Relaxed point defects in InGa7Mg4Te16 (P-4)

Each is one defect in a periodic cell, named by the atoms that it adds and removes. Nearby atoms may have rearranged, and its site needn't be the most stable one. Unless it was free, the lattice is the bulk crystal's, which may come from another functional.

In in place of one Te atom (Ga14In3Mg8Te31, charge -1), loosely relaxed in r2SCAN:
56
Lattice="8.518 8.518 0 -8.518 8.518 0 0 0 12.6505" pbc="T T T"
Ga -4.296 8.497 0.005
In -0.049 8.54 0.058
Te -2.122 4.472 1.522
Te 2.134 12.608 1.545
Te 2.113 4.126 1.564
Te -2.151 12.937 1.575
Te -2.302 8.345 1.73
Te 6.262 8.292 1.667
Te -6.329 8.681 1.685
Te 2.226 8.724 1.686
Mg -1.89 2.156 3.001
Mg 2.109 6.403 3.224
Mg -2.41 10.688 3.215
Mg 2.105 14.849 3.222
In 0.615 2.115 4.442
Te 0.027 10.643 4.641
Te 4.453 6.349 4.745
Te 4.34 10.659 4.685
Te -4.076 6.407 4.752
Te -0.191 6.428 4.753
Te -0.189 14.847 4.758
Te -4.803 10.655 4.893
Ga 0.138 4.128 6.214
Ga -8.358 8.626 6.211
Ga -4.191 4.248 6.315
Ga -0.038 8.544 6.253
Ga 4.338 8.529 6.301
Ga -0.046 12.733 6.259
Ga 4.152 4.336 6.453
Ga -4.36 8.44 6.453
Te 2.13 8.418 7.807
Te 2.121 12.882 7.811
Te -2.095 4.089 7.883
Te -2.144 8.698 7.898
Te 6.447 8.661 7.871
Te -2.161 12.563 7.895
Te 2.129 4.539 8.083
Te -6.383 8.246 8.098
Mg -2.106 6.36 9.433
Mg -2.113 14.9 9.422
Mg -6.327 10.661 9.466
Mg 2.18 10.653 9.464
Te 0.237 14.791 10.946
Te -0.175 2.231 10.962
Te -4.396 6.383 11.041
Te 0.24 6.355 10.965
Te 4.124 6.421 11.045
Te 4.499 10.63 11.035
Te -0.184 10.735 10.965
Te -4.053 10.635 11.083
Ga 0.01 4.287 12.59
Ga 4.247 4.283 12.622
Ga 4.237 8.528 12.643
In 8.487 8.503 12.632
Ga -0.007 12.767 12.625
Ga 4.26 12.77 12.596

In in place of one Te atom (Ga14In3Mg8Te31, charge -3), loosely relaxed in r2SCAN:
56
Lattice="8.518 8.518 0 -8.518 8.518 0 0 0 12.6505" pbc="T T T"
Ga -4.163 8.508 0.008
In 8.465 8.513 0.013
Ga 4.204 4.209 0.125
Ga 4.128 8.597 0.174
Te -2.016 4.427 1.532
Te 2.168 12.669 1.485
Te -6.279 8.629 1.624
Te -2.076 12.984 1.599
Te 6.258 8.337 1.749
Te -2.176 8.367 1.709
Te 2.129 3.999 1.756
Te 2.118 8.783 1.85
Mg -2.148 2.205 3.16
Mg 2.136 6.368 3.185
Mg -2.122 10.692 3.162
Mg 2.14 14.86 3.184
Te 0.137 2.075 4.748
Te -4.047 6.362 4.727
Te -4.447 10.64 4.713
Te 4.061 10.67 4.74
Te -0.174 6.379 4.755
Te 4.438 6.38 4.762
Te 0.157 10.742 4.755
Te -0.177 14.885 4.753
Ga -0.019 4.231 6.279
Ga 4.23 4.233 6.322
Ga -4.27 8.512 6.292
Ga 4.236 8.531 6.332
Ga -0.011 8.555 6.256
Ga 4.242 12.777 6.327
Ga -0.027 17.008 6.329
Ga -0.021 12.807 6.371
Te -2.162 4.046 7.905
Te 2.109 4.395 7.926
Te -6.378 8.352 7.91
Te 2.097 8.382 7.93
Te -2.159 8.747 7.88
Te 2.144 12.956 7.947
Te 6.336 8.656 7.955
Te -2.199 12.633 7.951
Mg -1.93 6.411 9.3
Mg 6.099 6.381 9.549
Mg -6.418 10.613 9.539
Mg 2.087 10.677 9.556
In 0.737 6.253 10.444
Te 0.047 14.831 10.925
Te -0.236 2.166 10.981
Te -4.171 6.42 11.023
Te -0.246 10.741 11.009
Te 4.395 10.604 11.112
Te -4.121 10.658 11.113
Te 3.736 6.411 11.243
Ga 0.221 4.461 12.468
In 0.072 8.214 12.5
Ga -4.133 4.285 12.605
Ga -0.001 12.773 12.584

In in place of one Te atom (Ga14In3Mg8Te31, charge +2, atomic moments summing to 0.6 μB), relaxed in r2SCAN:
56
Lattice="8.518 8.518 0 -8.518 8.518 0 0 0 12.6505" pbc="T T T"
Ga -4.272 8.496 0.021
In -0.035 8.487 0.016
Ga 4.215 8.513 0.014
Te 2.091 4.033 1.569
Te -2.117 4.423 1.561
Te 2.113 12.586 1.58
Te -2.162 12.81 1.575
Te -2.254 8.245 1.69
Te 6.289 8.36 1.666
Te -6.317 8.71 1.689
Te 2.221 8.726 1.71
Mg 2.155 6.339 3.064
Mg 2.074 14.879 3.14
Mg -2.112 2.178 3.197
Mg -2.136 10.529 3.234
In 5.323 6.171 3.787
Te 0.21 2.148 4.709
Te -4.099 6.378 4.687
Te -4.467 10.566 4.704
Te 0.22 10.646 4.732
Te 4.055 10.698 4.738
Te -0.045 6.402 4.752
Te -0.301 14.883 4.792
Ga 4.29 4.29 6.143
Ga -0.008 0.08 6.315
Ga -4.292 4.348 6.333
Ga 0.007 4.264 6.338
Ga -4.273 8.485 6.305
Ga -0.019 8.54 6.325
Ga -0.065 12.692 6.396
Ga 4.243 9.117 6.739
Te 2.173 4.46 7.83
Te -2.165 4.081 7.878
Te -6.422 8.33 7.89
Te -2.151 8.655 7.908
Te -2.213 12.55 7.905
Te 2.093 12.962 7.907
Te 2.119 8.358 7.981
Te 6.433 8.645 7.99
Mg 2.167 2.167 9.421
Mg -2.136 6.356 9.499
Mg -2.163 14.791 9.536
Mg 2.115 10.709 9.571
Te -0.193 2.219 10.922
Te 0.253 6.3 10.935
Te 0.244 14.805 10.926
Te -0.252 10.748 11.007
Te -4.446 6.384 11.071
Te 4.064 6.378 11.104
Te -4.071 10.612 11.054
Te 4.462 10.63 11.078
Ga 4.192 4.212 12.622
Ga -4.253 4.262 12.648
Ga -0.022 4.255 12.579
In -8.48 8.513 12.602
Ga 0.048 12.807 12.608

In in place of one Te atom (Ga14In3Mg8Te31, charge -2, atomic moments summing to 0.6 μB), loosely relaxed in r2SCAN:
56
Lattice="8.518 8.518 0 -8.518 8.518 0 0 0 12.6505" pbc="T T T"
Ga -4.19 8.513 0.029
In 8.451 8.506 0.001
Ga 4.183 4.202 0.128
Ga 4.1 8.609 0.177
Te -2.021 4.426 1.528
Te 2.158 12.662 1.488
Te -6.304 8.638 1.629
Te -2.102 12.987 1.577
Te 6.23 8.338 1.727
Te -2.199 8.365 1.713
Te 2.133 3.992 1.76
Te 2.105 8.787 1.849
Mg -2.143 2.202 3.159
Mg 2.155 6.369 3.186
Mg -2.119 10.695 3.159
Mg 2.156 14.862 3.186
Te 0.161 2.101 4.749
Te -4.027 6.362 4.725
Te -4.437 10.632 4.717
Te 0.179 10.72 4.75
Te 4.071 10.675 4.744
Te -0.167 6.378 4.755
Te 4.458 6.382 4.755
Te -0.169 14.891 4.755
Ga -0.026 4.24 6.31
Ga 4.234 4.234 6.312
Ga -4.272 8.505 6.289
Ga -0.012 8.547 6.275
Ga 4.245 8.53 6.321
Ga 8.496 8.499 6.334
Ga 4.235 12.784 6.329
Ga -0.028 12.799 6.372
Te -2.162 4.052 7.916
Te 2.115 4.396 7.919
Te -6.381 8.346 7.905
Te 2.105 8.382 7.916
Te -2.152 8.748 7.878
Te 6.344 8.67 7.945
Te -2.199 12.619 7.947
Te 2.13 12.957 7.939
Mg -1.917 6.419 9.315
Mg 2.095 2.094 9.536
Mg 6.129 6.382 9.531
Mg 2.082 10.678 9.551
In 0.752 6.243 10.482
Te 0.065 14.825 10.917
Te -0.24 2.167 10.981
Te -4.165 6.421 11.031
Te -0.248 10.738 11.008
Te 4.404 10.606 11.104
Te -4.114 10.659 11.107
Te 3.749 6.412 11.228
Ga 0.215 4.444 12.477
In 0.045 8.219 12.506
Ga -4.146 4.284 12.625
Ga -0.007 12.774 12.578

In in place of one Mg atom (Ga28In5Mg15Te64, charge +1), relaxed in r2SCAN:
112
Lattice="-17.036 0 0 0 -17.036 0 -8.518 -8.518 12.6505" pbc="T T T"
In -17.027 -17.019 0.003
Ga -12.766 -17.035 0.041
In -8.511 -17.018 0.004
Ga -4.245 -17.023 0.04
Ga -12.778 -12.774 0.002
Ga -4.259 -12.778 0.003
In -8.517 -8.556 0.015
Ga -4.254 -8.559 0.036
In -17.019 -8.516 0.003
Ga -12.77 -8.53 0.044
Ga -12.784 -4.244 0.003
Te -14.914 -12.979 1.577
Te -6.396 -12.976 1.573
Te -10.626 -12.615 1.564
Te -2.107 -12.613 1.563
Te -14.913 -4.454 1.587
Te -6.396 -4.453 1.557
Te -10.624 -4.103 1.559
Te -2.117 -4.1 1.558
Te -10.728 -17.259 1.703
Te -2.21 -17.256 1.702
Te -14.802 -16.838 1.7
Te -6.283 -16.847 1.694
Te -10.733 -8.739 1.711
Te -2.217 -8.73 1.693
Te -14.801 -8.327 1.706
Te -6.283 -8.328 1.686
Mg -10.671 -14.897 3.175
Mg -2.162 -14.894 3.177
Mg -14.895 -10.691 3.172
Mg -6.375 -10.688 3.181
Mg -10.671 -6.377 3.188
Mg -2.168 -6.375 3.185
Mg -14.893 -2.153 3.176
Mg -6.375 -2.161 3.181
Te -17.214 -19.154 4.74
Te -8.698 -19.159 4.732
Te -4.071 -19.163 4.743
Te -16.87 -14.899 4.748
Te -8.35 -14.895 4.73
Te -4.471 -14.888 4.737
Te -12.594 -10.651 4.747
Te -17.215 -10.643 4.737
Te -8.698 -10.642 4.731
Te -4.072 -10.646 4.744
Te -16.873 -6.375 4.726
Te -12.989 -6.368 4.731
Te -8.347 -6.376 4.728
Te -4.475 -6.37 4.737
Te -12.593 -19.158 4.754
Te -12.985 -14.89 4.754
Ga -17.05 -21.293 6.328
Ga -12.76 -21.293 6.326
Ga -8.515 -21.287 6.325
Ga -4.263 -21.286 6.324
Ga -17.072 -17.028 6.323
Ga -12.723 -17.023 6.321
Ga -8.493 -17.027 6.315
Ga -4.267 -17.025 6.316
Ga -17.079 -12.772 6.322
Ga -12.722 -12.772 6.321
Ga -8.505 -12.77 6.321
Ga -4.269 -12.769 6.32
Ga -17.045 -8.501 6.321
Ga -12.768 -8.502 6.314
Ga -8.503 -8.508 6.316
Ga -4.265 -8.506 6.319
Te -19.176 -21.508 7.911
Te -10.646 -21.507 7.912
Te -14.896 -21.104 7.892
Te -6.379 -21.104 7.904
Te -14.895 -17.265 7.931
Te -6.378 -17.224 7.92
Te -19.175 -16.874 7.923
Te -10.619 -16.873 7.923
Te -19.183 -12.984 7.918
Te -10.632 -12.986 7.922
Te -6.377 -12.584 7.909
Te -14.892 -12.539 7.909
Te -14.901 -8.698 7.901
Te -6.382 -8.701 7.916
Te -19.167 -8.35 7.909
Te -10.638 -8.352 7.9
Mg -14.89 -23.411 9.472
Mg -19.205 -19.204 9.472
Mg -10.662 -19.202 9.47
Mg -23.403 -14.895 9.462
In -14.895 -14.891 9.467
Mg -19.204 -10.667 9.469
Mg -10.661 -10.663 9.466
Mg -23.407 -6.376 9.467
Te -17.252 -23.33 10.938
Te -8.732 -23.327 10.942
Te -16.842 -19.266 10.945
Te -17.298 -14.818 10.941
Te -16.839 -10.723 10.941
Te -8.314 -19.255 10.956
Te -8.723 -14.806 10.961
Te -8.316 -10.729 10.957
Te -21.129 -23.434 11.086
Te -12.606 -23.43 11.078
Te -21.49 -19.15 11.078
Te -12.967 -19.159 11.061
Te -21.124 -14.917 11.098
Te -12.563 -14.91 11.065
Te -21.488 -10.628 11.077
Te -12.965 -10.608 11.056
Ga -17.028 -21.308 12.611
Ga -8.507 -21.301 12.608
Ga -8.503 -12.764 12.616
Ga -17.03 -12.734 12.612
Ga -12.782 -12.72 12.647

Ga in place of one Mg atom (Ga29In4Mg15Te64, charge +1), relaxed in r2SCAN:
112
Lattice="-17.036 0 0 0 -17.036 0 -8.518 -8.518 12.6505" pbc="T T T"
In -17.028 -17.017 0.007
Ga -12.767 -17.033 0.046
In -8.516 -17.018 0.009
Ga -4.246 -17.02 0.045
Ga -12.782 -12.776 0.007
Ga -4.258 -12.778 0.006
In -17.019 -8.516 0
Ga -12.773 -8.527 0.04
Te -6.393 -4.456 1.524
Te -10.596 -4.118 1.52
Te -2.144 -4.112 1.518
Te -14.916 -12.978 1.584
Te -6.396 -12.972 1.574
Te -10.63 -12.617 1.57
Te -2.107 -12.61 1.568
Te -2.248 -8.708 1.65
Te -14.913 -4.446 1.587
Te -10.733 -17.261 1.712
Te -2.21 -17.254 1.709
Te -14.802 -16.835 1.706
Te -6.286 -16.846 1.698
Te -10.718 -8.726 1.685
Te -14.802 -8.329 1.711
Te -6.289 -8.321 1.657
Mg -10.678 -14.898 3.187
Mg -2.157 -14.892 3.185
Mg -14.894 -10.694 3.185
Mg -6.375 -10.677 3.171
Mg -10.669 -6.372 3.179
Mg -2.174 -6.37 3.174
Mg -6.376 -2.168 3.17
Mg -14.893 -2.146 3.188
Te -8.699 -19.159 4.727
Te -4.071 -19.164 4.738
Te -8.351 -14.894 4.734
Te -4.472 -14.887 4.738
Te -8.698 -10.639 4.727
Te -4.071 -10.642 4.738
Te -16.878 -6.374 4.724
Te -12.989 -6.363 4.731
Te -8.347 -6.374 4.723
Te -4.477 -6.369 4.732
Te -17.2 -19.132 4.778
Te -12.611 -19.129 4.794
Te -16.871 -14.899 4.777
Te -12.989 -14.888 4.777
Te -17.197 -10.667 4.779
Te -12.608 -10.673 4.785
Ga -17.051 -21.293 6.335
Ga -12.763 -21.29 6.333
Ga -8.516 -21.287 6.321
Ga -4.265 -21.286 6.319
Ga -8.494 -17.029 6.314
Ga -4.272 -17.027 6.313
Ga -8.502 -12.765 6.321
Ga -4.27 -12.765 6.317
Ga -17.044 -8.5 6.326
Ga -12.771 -8.499 6.319
Ga -8.504 -8.506 6.311
Ga -4.266 -8.505 6.314
Ga -17.071 -17.009 6.374
Ga -12.74 -16.996 6.372
Ga -17.073 -12.793 6.377
Ga -12.728 -12.794 6.37
Te -19.181 -21.509 7.911
Te -10.643 -21.508 7.911
Te -14.898 -21.093 7.898
Te -6.38 -21.104 7.9
Te -6.38 -17.222 7.92
Te -19.196 -16.872 7.94
Te -10.607 -16.869 7.937
Te -19.203 -12.984 7.937
Te -10.614 -12.984 7.94
Te -6.376 -12.581 7.908
Te -14.902 -8.706 7.908
Te -6.383 -8.698 7.912
Te -19.171 -8.344 7.907
Te -10.637 -8.344 7.897
Te -14.902 -17.153 8.033
Te -14.886 -12.643 8.01
Mg -14.891 -23.409 9.474
Mg -19.216 -19.209 9.475
Mg -10.658 -19.205 9.47
Mg -23.404 -14.893 9.464
Ga -14.903 -14.885 9.457
Mg -19.214 -10.656 9.471
Mg -10.658 -10.651 9.467
Mg -23.409 -6.374 9.468
Te -17.182 -14.819 10.839
Te -17.255 -23.33 10.943
Te -8.733 -23.324 10.946
Te -16.848 -19.278 10.936
Te -16.839 -10.705 10.924
Te -8.312 -19.257 10.957
Te -12.974 -19.177 11.042
Te -12.684 -14.906 10.955
Te -8.735 -14.806 10.957
Te -8.312 -10.724 10.956
Te -12.974 -10.587 11.038
Te -21.13 -23.433 11.089
Te -12.607 -23.429 11.082
Te -21.497 -19.152 11.083
Te -21.111 -14.916 11.091
Te -21.495 -10.623 11.08
Ga -17.032 -21.308 12.615
Ga -8.508 -21.298 12.613
In -17.028 -17.059 12.62
Ga -12.799 -17.067 12.63
Ga -21.301 -12.762 12.648
Ga -8.505 -12.762 12.609
Ga -17.006 -12.746 12.557
Ga -12.801 -12.728 12.588

Mg in place of one Ga atom (Ga27In4Mg17Te64, charge -1), relaxed in r2SCAN:
112
Lattice="-17.036 0 0 0 -17.036 0 -8.518 -8.518 12.6505" pbc="T T T"
In -17.039 -17.016 0.023
Ga -12.778 -17.04 0.035
Ga -4.253 -17.048 0.027
Ga -12.781 -12.761 0.004
Ga -4.248 -12.773 0.006
In -17.033 -8.506 0.025
Ga -12.769 -8.504 0.029
Ga -4.238 -8.515 0.042
Te -6.391 -12.962 1.578
Te -14.904 -12.942 1.592
Te -10.621 -12.615 1.565
Te -2.108 -12.635 1.582
Te -14.897 -4.432 1.562
Te -6.392 -4.439 1.561
Te -10.615 -4.1 1.55
Te -2.112 -4.11 1.552
Te -2.234 -17.258 1.696
Te -10.731 -17.243 1.699
Te -6.291 -16.851 1.688
Te -14.794 -16.832 1.7
Te -2.221 -8.755 1.713
Te -10.725 -8.729 1.695
Te -14.785 -8.326 1.691
Te -6.287 -8.342 1.694
Mg -19.178 -14.924 3.213
Mg -10.674 -14.891 3.191
Mg -6.372 -10.68 3.197
Mg -14.9 -10.646 3.218
Mg -10.672 -6.372 3.177
Mg -2.151 -6.385 3.18
Mg -14.894 -2.151 3.182
Mg -6.374 -2.16 3.18
Te -17.225 -19.202 4.718
Te -12.586 -19.165 4.741
Te -8.702 -19.157 4.733
Te -4.075 -19.164 4.747
Te -16.852 -15.011 4.661
Te -8.355 -14.895 4.741
Te -8.708 -10.637 4.731
Te -17.236 -10.54 4.653
Te -12.986 -6.37 4.737
Te -8.358 -6.38 4.744
Te -4.469 -6.368 4.733
Te -16.873 -6.349 4.736
Te -12.972 -14.877 4.752
Te -4.472 -14.884 4.753
Te -12.577 -10.653 4.762
Te -4.08 -10.66 4.762
Ga -21.283 -21.289 6.322
Ga -17.037 -21.289 6.319
Ga -12.777 -21.285 6.321
Ga -8.52 -21.285 6.328
Ga -17.024 -17.051 6.265
Ga -21.29 -17.021 6.322
Ga -12.784 -17.024 6.316
Ga -8.509 -17.025 6.328
Mg -17.035 -12.778 6.335
Ga -8.519 -12.766 6.333
Ga -21.281 -8.512 6.314
Ga -17.02 -8.515 6.27
Ga -12.78 -8.516 6.321
Ga -8.514 -8.517 6.333
Ga -21.292 -12.776 6.376
Ga -12.754 -12.773 6.376
Te -19.165 -21.499 7.914
Te -10.65 -21.495 7.912
Te -14.894 -21.109 7.902
Te -6.373 -21.113 7.901
Te -14.902 -17.222 7.902
Te -6.377 -17.213 7.924
Te -19.142 -16.893 7.887
Te -10.642 -16.881 7.908
Te -10.611 -12.984 7.918
Te -6.409 -12.592 7.902
Te -14.903 -8.682 7.907
Te -6.373 -8.691 7.919
Te -19.146 -8.353 7.888
Te -10.643 -8.361 7.917
Te -19.278 -13.01 7.997
Te -14.774 -12.574 7.981
Mg -14.856 -14.883 9.441
Mg -19.22 -10.684 9.434
Mg -23.407 -23.409 9.479
Mg -19.189 -19.188 9.462
Mg -10.673 -19.191 9.479
Mg -23.392 -14.886 9.473
Mg -10.683 -10.679 9.475
Mg -14.888 -6.374 9.464
Te -17.255 -23.321 10.937
Te -17.241 -14.807 10.916
Te -16.862 -10.728 10.942
Te -8.731 -23.316 10.959
Te -16.844 -19.249 10.961
Te -8.329 -19.247 10.975
Te -8.72 -14.816 10.952
Te -8.337 -10.718 10.974
Te -21.129 -23.425 11.092
Te -12.615 -23.432 11.086
Te -12.967 -19.15 11.078
Te -21.478 -19.142 11.071
Te -21.103 -14.917 11.079
Te -12.602 -14.931 11.088
Te -21.491 -10.611 11.069
Te -12.99 -10.624 11.061
Ga -17.023 -21.296 12.609
Ga -8.506 -21.288 12.632
In -17.029 -17.009 12.64
Ga -21.284 -12.761 12.63
Ga -17.022 -12.779 12.585
Ga -12.776 -12.773 12.628
Ga -8.505 -12.777 12.608
In -17.038 -8.511 12.641

Mg in place of one In atom (Ga28In3Mg17Te64, charge -1), relaxed in r2SCAN:
112
Lattice="-17.036 0 0 0 -17.036 0 -8.518 -8.518 12.6505" pbc="T T T"
In -8.517 -17.02 0.012
Ga -12.783 -12.776 0.002
Ga -4.242 -12.772 -0.001
Ga -12.775 -8.516 0.031
In -8.516 -8.502 0.001
Ga -4.243 -8.522 0.034
Ga -4.252 -4.242 -0.001
Ga -12.811 -17.024 0.078
Ga -4.207 -17.037 0.08
Te -14.915 -12.956 1.571
Te -6.388 -12.961 1.574
Te -10.624 -12.617 1.566
Te -2.099 -12.607 1.56
Te -14.913 -4.445 1.567
Te -6.391 -4.442 1.579
Te -10.624 -4.097 1.563
Te -2.104 -4.097 1.557
Te -10.728 -17.246 1.702
Te -2.19 -17.247 1.701
Te -6.292 -16.851 1.695
Te -14.834 -16.847 1.683
Te -10.733 -8.727 1.7
Te -2.209 -8.73 1.706
Te -14.803 -8.327 1.696
Te -6.283 -8.335 1.693
Mg -2.161 -14.916 3.141
Mg -14.882 -2.129 3.143
Mg -10.682 -14.895 3.185
Mg -14.892 -10.68 3.175
Mg -6.372 -10.68 3.189
Mg -10.674 -6.37 3.187
Mg -2.153 -6.365 3.173
Mg -6.365 -2.153 3.187
Te -17.212 -19.162 4.723
Te -12.597 -19.17 4.746
Te -8.697 -19.162 4.739
Te -4.057 -19.168 4.747
Te -16.885 -14.884 4.733
Te -13.003 -14.883 4.733
Te -8.363 -14.888 4.748
Te -4.464 -14.879 4.73
Te -17.219 -10.636 4.734
Te -8.7 -10.637 4.74
Te -16.876 -6.378 4.743
Te -12.988 -6.368 4.743
Te -4.464 -6.367 4.738
Te -12.598 -10.648 4.754
Te -4.071 -10.642 4.754
Te -8.359 -6.384 4.751
Ga -17.032 -21.278 6.326
Ga -12.76 -21.281 6.33
Ga -8.518 -21.289 6.341
Ga -4.262 -21.28 6.326
Ga -17.024 -17.027 6.304
Ga -12.778 -17.028 6.307
Ga -8.51 -17.028 6.325
Ga -4.255 -17.02 6.305
Ga -17.041 -12.77 6.328
Ga -12.767 -12.78 6.328
Ga -8.52 -12.764 6.343
Ga -4.26 -12.775 6.326
Ga -17.031 -8.509 6.33
Ga -12.771 -8.508 6.326
Ga -8.511 -8.515 6.345
Ga -4.266 -8.502 6.326
Te -19.166 -21.497 7.908
Te -10.65 -21.512 7.92
Te -14.889 -21.119 7.906
Te -6.371 -21.117 7.909
Te -14.898 -17.212 7.912
Te -6.371 -17.204 7.913
Te -19.153 -16.885 7.897
Te -10.646 -16.885 7.903
Te -19.169 -12.973 7.916
Te -10.653 -12.978 7.917
Te -14.895 -12.592 7.902
Te -6.368 -12.58 7.908
Te -14.897 -8.694 7.923
Te -6.374 -8.685 7.933
Te -19.161 -8.363 7.914
Te -10.646 -8.372 7.922
Mg -23.434 -23.399 9.517
Mg -14.883 -23.412 9.489
Mg -19.191 -19.193 9.471
Mg -10.664 -19.2 9.474
Mg -23.412 -14.883 9.475
Mg -14.884 -14.892 9.47
Mg -19.195 -10.673 9.489
Mg -10.642 -10.685 9.515
Te -17.258 -23.324 10.94
Te -17.249 -14.802 10.942
Te -8.733 -14.809 10.948
Te -8.733 -23.348 10.953
Te -16.845 -19.249 10.966
Te -8.326 -19.243 10.968
Te -16.839 -10.728 10.964
Te -8.318 -10.71 10.964
Te -21.12 -23.432 11.095
Te -12.61 -23.433 11.097
Te -21.485 -19.147 11.071
Te -12.965 -19.146 11.068
Te -21.128 -14.913 11.083
Te -12.609 -14.915 11.088
Te -21.482 -10.619 11.081
Te -12.966 -10.62 11.082
Mg -8.523 -25.547 12.648
Ga -17.026 -21.301 12.613
Ga -8.514 -21.335 12.572
In -8.514 -17.019 12.643
Ga -21.301 -12.761 12.647
Ga -17.023 -12.771 12.614
Ga -8.505 -12.732 12.574
